Relaxed structures: Fm-3m Co2MnSn(100) on Pm-3m BaZrO3(100)

1 cell of Co2MnSn(100) on 1 of BaZrO3(100), with [01-1] along [010]; the film is strained by −0.1% and −0.1% in the plane and +0.1% along its normal. The learned potential PET-MAD placed the film on the substrate, for up to three pairs of terminations. DFT then relaxed up to 6 Å on each side of the interface, with the rest of the substrate held and the rest of the film rigid, and the same atoms of each slab alone.

The interface (5 Ba, 8 Co, 4 Mn, 15 O, 4 Sn and 5 Zr atoms), relaxed in r2SCAN+rVV10:
41
Lattice="4.1947 0 0 0 4.1947 0 0 0 44.8" pbc="T T F"
O 2.089 2.092 6.86
Ba 0.007 0.002 7.01
Zr 2.098 2.097 8.902
O 4.193 2.091 8.928
O 2.095 4.192 8.927
O 2.097 2.096 11.052
Ba 0 4.194 11.075
O 2.097 0 13.142
O 0 2.097 13.142
Zr 2.097 2.097 13.142
Ba 0 0 15.239
O 2.097 2.097 15.239
O 2.097 0 17.337
O 0 2.097 17.337
Zr 2.097 2.097 17.337
Ba 0 0 19.434
O 2.097 2.097 19.434
O 2.098 0.002 21.523
O 0 2.099 21.523
Zr 2.097 2.099 21.527
Ba 0 0.003 23.613
O 2.098 2.1 23.614
O 2.098 0.004 25.618
O 0 2.102 25.618
Zr 2.098 2.102 25.707
Co 2.097 0.005 27.547
Co 0 2.104 27.547
Mn 2.097 2.104 29.041
Sn 0 0.006 29.103
Co 2.097 0.008 30.554
Co 0 2.103 30.554
Mn 0 0.007 32.038
Sn 2.097 2.105 32.045
Co 2.097 0.007 33.532
Co 0 2.105 33.532
Sn 0 0.007 35.017
Mn 2.097 2.105 35.017
Co 2.097 0.007 36.502
Co 0 2.105 36.502
Mn 0 0.007 37.986
Sn 2.097 2.105 37.986

The strained slab of Fm-3m Co2MnSn(100) alone (8 Co, 4 Mn and 4 Sn atoms), relaxed in r2SCAN+rVV10:
16
Lattice="4.1947 0 0 0 4.1947 0 0 0 24" pbc="T T F"
Co 2.096 0.011 6.699
Co 0 2.107 6.699
Sn 4.194 0.009 8.264
Mn 2.096 2.107 8.323
Co 2.096 0.009 9.775
Co 4.194 2.107 9.775
Mn 4.194 0.009 11.252
Sn 2.097 2.107 11.266
Co 2.097 0.009 12.742
Co 4.194 2.107 12.742
Sn 4.194 0.009 14.227
Mn 2.097 2.107 14.227
Co 2.097 0.009 15.712
Co 4.194 2.107 15.712
Mn 4.194 0.009 17.197
Sn 2.097 2.107 17.197

The interface (5 Ba, 8 Co, 4 Mn, 15 O, 4 Sn and 5 Zr atoms), relaxed in r2SCAN+rVV10:
41
Lattice="4.1947 0 0 0 4.1947 0 0 0 44.8" pbc="T T F"
O 2.089 2.092 6.667
Ba 0.007 0.002 6.817
Zr 2.098 2.097 8.709
O 4.193 2.091 8.735
O 2.095 4.192 8.735
O 2.097 2.096 10.86
Ba 0 4.194 10.882
O 2.097 0 12.949
O 0 2.097 12.949
Zr 2.097 2.097 12.949
Ba 0 0 15.046
O 2.097 2.097 15.046
O 2.097 0 17.144
O 0 2.097 17.144
Zr 2.097 2.097 17.144
Ba 0 0 19.241
O 2.097 2.097 19.241
O 0 2.097 21.347
Zr 2.097 2.097 21.324
O 2.098 4.194 21.298
O 2.096 2.096 23.432
Ba 0 4.194 23.441
O 2.098 4.193 25.175
Zr 2.097 2.096 25.469
O 0 2.097 25.701
Mn 0.001 2.096 27.879
Sn 2.091 0.006 27.998
Co 2.102 2.103 29.382
Co 4.19 4.189 29.404
Sn 0.003 2.091 30.921
Mn 2.098 4.192 30.934
Co 2.1 2.096 32.398
Co 4.194 4.189 32.399
Mn 4.194 2.096 33.886
Sn 2.097 4.193 33.886
Co 2.097 2.096 35.371
Co 4.194 4.193 35.371
Sn 4.194 2.096 36.855
Mn 2.097 4.193 36.855
Co 2.097 2.096 38.34
Co 4.194 4.193 38.34

The strained slab of Fm-3m Co2MnSn(100) alone (8 Co, 4 Mn and 4 Sn atoms), relaxed in r2SCAN+rVV10:
16
Lattice="4.1947 0 0 0 4.1947 0 0 0 24" pbc="T T F"
Sn 2.095 4.19 6.728
Mn 4.192 2.093 6.856
Co 2.094 2.093 8.25
Co 4.192 4.191 8.25
Sn 4.192 2.093 9.791
Mn 2.095 4.19 9.76
Co 2.094 2.093 11.26
Co 4.192 4.19 11.26
Mn 4.192 2.093 12.742
Sn 2.095 4.19 12.742
Co 2.095 2.093 14.227
Co 4.192 4.19 14.227
Sn 4.192 2.093 15.712
Mn 2.095 4.19 15.712
Co 2.095 2.093 17.197
Co 4.192 4.19 17.197
